Relaxed structures: P21/m TaSe3(001) on R-3 CaSnO3(0001)

3 cells of TaSe3(001) on 4 of CaSnO3(0001), with [100] along [10-10]; the film is strained by +4.3% and −3.5% in the plane and +0.3% along its normal. The learned potential PET-MAD placed the film on the substrate, for up to three pairs of terminations. DFT then relaxed up to 6 Å on each side of the interface, with the rest of the substrate held and the rest of the film rigid, and the same atoms of each slab alone.

The interface (32 Ca, 96 O, 72 Se, 32 Sn and 24 Ta atoms), relaxed in r2SCAN+rVV10:
256
Lattice="0 9.5325 0 -11.0071 0 0 0 0 53.76" pbc="T T F"
Ca -5.503 -0.001 6.853
Ca 0.001 -0.001 6.853
Ca -8.255 4.766 6.853
Ca -2.751 4.766 6.853
O -7.572 0.041 7.521
O -2.069 0.041 7.521
O -9.937 1.768 7.523
O -4.433 1.768 7.523
O -7.257 2.955 7.524
O -1.753 2.955 7.524
O -10.324 4.807 7.521
O -4.821 4.807 7.521
O -7.185 6.534 7.523
O -1.681 6.534 7.523
O -10.008 7.722 7.524
O -4.505 7.722 7.524
Sn -11.006 3.176 8.545
Sn -5.502 3.176 8.545
Sn -8.254 7.942 8.545
Sn -2.75 7.942 8.545
Sn -8.255 1.588 8.759
Sn -2.751 1.588 8.759
Sn -5.503 6.354 8.759
Sn 0.001 6.354 8.759
O -6.48 1.83 9.829
O -0.977 1.83 9.829
O -9.352 3.001 9.831
O -3.848 3.001 9.831
O -6.177 4.697 9.832
O -0.673 4.697 9.832
O -9.232 6.596 9.829
O -3.729 6.596 9.829
O -6.6 7.768 9.831
O -1.096 7.768 9.831
O -8.928 9.463 9.832
O -3.425 9.463 9.832
Ca -8.254 4.765 10.78
Ca -2.75 4.765 10.78
Ca -11.006 9.531 10.78
Ca -5.502 9.531 10.78
Ca -5.504 3.178 11.658
Ca 0 3.178 11.658
Ca -8.255 7.944 11.658
Ca -2.752 7.944 11.658
O -7.131 0.171 12.595
O -1.628 0.171 12.595
O -10.046 1.324 12.595
O -4.542 1.324 12.595
O -7.589 3.271 12.595
O -2.086 3.271 12.595
O -9.883 4.937 12.595
O -4.379 4.937 12.595
O -7.294 6.091 12.595
O -1.79 6.091 12.595
O -10.341 8.037 12.595
O -4.838 8.037 12.595
Sn -8.255 1.589 13.569
Sn -2.752 1.589 13.569
Sn -5.504 6.355 13.569
Sn 0 6.355 13.569
Sn -5.504 0 13.949
Sn 0 0 13.949
Sn -8.255 4.766 13.949
Sn -2.752 4.766 13.949
O -9.217 0.264 14.922
O -3.713 0.264 14.922
O -6.628 1.418 14.922
O -1.124 1.418 14.922
O -8.921 3.084 14.922
O -3.418 3.084 14.922
O -6.465 5.031 14.922
O -0.962 5.031 14.922
O -9.379 6.184 14.922
O -3.876 6.184 14.922
O -6.17 7.85 14.922
O -0.666 7.85 14.922
Ca -5.504 3.178 15.859
Ca 0 3.178 15.859
Ca -8.255 7.944 15.859
Ca -2.752 7.944 15.859
Ca -8.255 1.589 16.743
Ca -2.752 1.589 16.743
Ca -5.504 6.355 16.743
Ca 0 6.355 16.743
O -10.341 1.683 17.68
O -4.838 1.683 17.68
O -7.131 3.348 17.68
O -1.628 3.348 17.68
O -10.046 4.502 17.68
O -4.542 4.502 17.68
O -7.589 6.449 17.68
O -2.086 6.449 17.68
O -9.883 8.114 17.68
O -4.379 8.114 17.68
O -7.294 9.268 17.68
O -1.79 9.268 17.68
Sn -5.504 0 18.653
Sn 0 0 18.653
Sn -8.255 4.766 18.653
Sn -2.752 4.766 18.653
Sn -5.504 3.178 19.034
Sn 0 3.178 19.034
Sn -8.255 7.944 19.034
Sn -2.752 7.944 19.034
O -6.17 1.495 20.007
O -0.666 1.495 20.007
O -9.217 3.442 20.007
O -3.713 3.442 20.007
O -6.628 4.596 20.007
O -1.124 4.596 20.007
O -8.921 6.261 20.007
O -3.418 6.261 20.007
O -6.465 8.208 20.007
O -0.962 8.208 20.007
O -9.379 9.362 20.007
O -3.876 9.362 20.007
Ca -8.259 1.591 20.947
Ca -2.753 1.595 20.939
Ca -11.006 6.354 20.923
Ca -5.501 6.352 20.936
Ca -8.257 4.783 21.818
Ca -2.753 4.779 21.835
Ca -5.499 9.524 21.83
Ca -0.003 9.518 21.833
O -1.626 6.561 22.745
O -9.985 7.68 22.744
O -7.583 0.083 22.776
O -2.098 0.083 22.757
O -9.933 1.758 22.788
O -4.433 1.77 22.784
O -1.793 2.938 22.79
O -7.307 2.966 22.819
O -10.327 4.816 22.782
O -4.837 4.821 22.777
O -7.138 6.533 22.786
O -4.5 7.68 22.754
Sn -8.233 7.948 23.843
Sn -2.738 7.952 23.824
Sn -5.516 3.182 23.87
Sn -0.026 3.177 23.861
Sn -10.992 6.366 24.036
Sn -8.278 1.582 24.072
Sn -2.776 1.577 24.065
Sn -5.473 6.362 24.062
O -3.668 6.521 25.027
O -1.004 7.86 25.003
O -6.542 1.843 25.115
O -1.045 1.833 25.113
O -9.387 2.937 25.123
O -3.853 2.951 25.115
O -6.144 4.752 25.113
O -0.702 4.76 25.067
O -9.231 6.561 25.05
O -6.521 7.809 25.062
O -8.939 9.469 25.09
O -3.466 9.464 25.069
Ca -8.246 4.709 25.688
Ca -10.981 0.084 25.842
Ca -5.509 0.06 25.838
Ca -2.75 4.687 25.826
Se -0.924 7.242 27.86
Se -8.225 7.27 27.869
Se -4.554 7.268 27.894
Se -0.908 4.24 28.635
Se -4.568 4.253 28.634
Se -8.246 4.239 28.679
Se -10.082 1.573 28.875
Se -6.405 1.577 28.874
Se -2.74 1.576 28.865
Ta -10.081 6.096 29.299
Ta -6.412 6.097 29.302
Ta -2.732 6.109 29.332
Ta -8.246 2.343 30.608
Ta -4.561 2.356 30.603
Ta -0.918 2.352 30.605
Se -8.248 7.049 30.938
Se -4.586 7.052 30.95
Se -0.89 7.052 30.945
Se -10.084 0.54 31.27
Se -6.404 0.544 31.263
Se -2.741 0.54 31.268
Se -10.082 4.188 31.306
Se -6.407 4.188 31.307
Se -2.739 4.196 31.314
Se -8.245 2.543 33.365
Se -4.576 2.543 33.365
Se -0.906 2.543 33.365
Se -8.244 6.197 33.419
Se -4.575 6.197 33.419
Se -0.906 6.197 33.419
Se -10.078 9.262 33.772
Se -6.409 9.262 33.772
Se -2.74 9.262 33.772
Ta -10.078 4.374 34.049
Ta -6.409 4.374 34.049
Ta -2.74 4.374 34.049
Ta -8.243 0.678 35.452
Ta -4.574 0.678 35.452
Ta -0.905 0.678 35.452
Se -8.243 5.165 35.768
Se -4.574 5.165 35.768
Se -0.905 5.165 35.768
Se -10.078 2.532 36.032
Se -6.409 2.532 36.032
Se -2.74 2.532 36.032
Se -10.079 8.614 36.559
Se -6.409 8.614 36.559
Se -2.74 8.614 36.559
Se -8.244 1.049 38.238
Se -4.575 1.049 38.238
Se -0.906 1.049 38.238
Se -8.245 7.132 38.765
Se -4.576 7.132 38.765
Se -0.907 7.132 38.765
Se -10.079 4.499 39.031
Se -6.409 4.499 39.031
Se -2.74 4.499 39.031
Ta -10.079 8.984 39.346
Ta -6.41 8.984 39.346
Ta -2.741 8.984 39.346
Ta -8.244 5.291 40.75
Ta -4.575 5.291 40.75
Ta -0.906 5.291 40.75
Se -8.244 0.401 41.027
Se -4.575 0.401 41.027
Se -0.906 0.401 41.027
Se -10.078 3.468 41.376
Se -6.409 3.468 41.376
Se -2.74 3.468 41.376
Se -10.079 7.122 41.434
Se -6.41 7.122 41.434
Se -2.741 7.122 41.434
Se -8.246 5.436 43.487
Se -4.577 5.436 43.487
Se -0.908 5.436 43.487
Se -8.242 9.089 43.59
Se -4.573 9.089 43.59
Se -0.904 9.089 43.59
Se -10.079 2.596 43.825
Se -6.41 2.596 43.825
Se -2.741 2.596 43.825
Ta -10.078 7.256 44.182
Ta -6.409 7.256 44.182
Ta -2.74 7.256 44.182
Ta -8.247 3.554 45.478
Ta -4.578 3.554 45.478
Ta -0.909 3.554 45.478
Se -8.247 8.111 45.888
Se -4.578 8.111 45.888
Se -0.908 8.111 45.888
Se -10.082 5.393 46.162
Se -6.413 5.393 46.162
Se -2.744 5.393 46.162
Se -10.082 2.328 46.847
Se -6.413 2.328 46.847
Se -2.744 2.328 46.847

The strained slab of P21/m TaSe3(001) alone (72 Se and 24 Ta atoms), relaxed in r2SCAN+rVV10:
96
Lattice="0 9.5325 0 -11.0071 0 0 0 0 32" pbc="T T F"
Se -8.248 7.276 6.487
Se -4.579 7.276 6.487
Se -0.91 7.275 6.487
Se -8.247 4.231 7.227
Se -4.578 4.231 7.227
Se -0.909 4.231 7.227
Se -10.082 1.57 7.487
Se -6.413 1.571 7.487
Se -2.744 1.571 7.487
Ta -10.082 6.073 7.884
Ta -6.413 6.073 7.884
Ta -2.744 6.073 7.884
Ta -8.247 2.351 9.208
Ta -4.578 2.351 9.208
Ta -0.909 2.351 9.208
Se -8.247 7.019 9.542
Se -4.578 7.019 9.542
Se -0.909 7.019 9.542
Se -10.081 0.528 9.846
Se -6.412 0.528 9.846
Se -2.743 0.528 9.846
Se -10.082 4.187 9.91
Se -6.413 4.187 9.909
Se -2.744 4.187 9.91
Se -8.247 2.541 11.966
Se -4.578 2.541 11.966
Se -0.909 2.541 11.966
Se -8.246 6.194 12.02
Se -4.577 6.194 12.02
Se -0.908 6.194 12.02
Se -10.08 9.259 12.373
Se -6.411 9.259 12.373
Se -2.742 9.259 12.373
Ta -10.081 4.371 12.65
Ta -6.412 4.371 12.65
Ta -2.743 4.371 12.65
Ta -8.246 0.675 14.053
Ta -4.577 0.675 14.053
Ta -0.908 0.675 14.053
Se -8.246 5.162 14.368
Se -4.577 5.162 14.368
Se -0.908 5.162 14.368
Se -10.081 2.529 14.633
Se -6.412 2.529 14.633
Se -2.743 2.529 14.633
Se -10.081 8.612 15.16
Se -6.412 8.612 15.16
Se -2.743 8.612 15.16
Se -8.247 1.046 16.839
Se -4.578 1.046 16.839
Se -0.909 1.046 16.839
Se -8.247 7.129 17.366
Se -4.578 7.129 17.366
Se -0.909 7.129 17.366
Se -10.081 4.496 17.632
Se -6.412 4.496 17.632
Se -2.743 4.496 17.632
Ta -10.081 8.981 17.946
Ta -6.412 8.981 17.946
Ta -2.743 8.981 17.946
Ta -8.246 5.288 19.351
Ta -4.577 5.288 19.351
Ta -0.908 5.288 19.351
Se -8.246 0.398 19.627
Se -4.577 0.398 19.627
Se -0.908 0.398 19.627
Se -10.081 3.465 19.976
Se -6.412 3.465 19.976
Se -2.743 3.465 19.976
Se -10.081 7.119 20.035
Se -6.412 7.119 20.035
Se -2.743 7.119 20.035
Se -8.248 5.433 22.088
Se -4.579 5.433 22.088
Se -0.91 5.433 22.088
Se -8.244 9.086 22.191
Se -4.575 9.086 22.191
Se -0.906 9.086 22.191
Se -10.081 2.593 22.426
Se -6.412 2.593 22.426
Se -2.743 2.593 22.426
Ta -10.081 7.253 22.782
Ta -6.412 7.253 22.782
Ta -2.743 7.253 22.782
Ta -8.25 3.551 24.079
Ta -4.581 3.551 24.079
Ta -0.912 3.551 24.079
Se -8.249 8.108 24.489
Se -4.58 8.108 24.489
Se -0.911 8.108 24.489
Se -10.085 5.39 24.763
Se -6.416 5.39 24.763
Se -2.747 5.39 24.763
Se -10.085 2.325 25.448
Se -6.416 2.325 25.448
Se -2.747 2.325 25.448
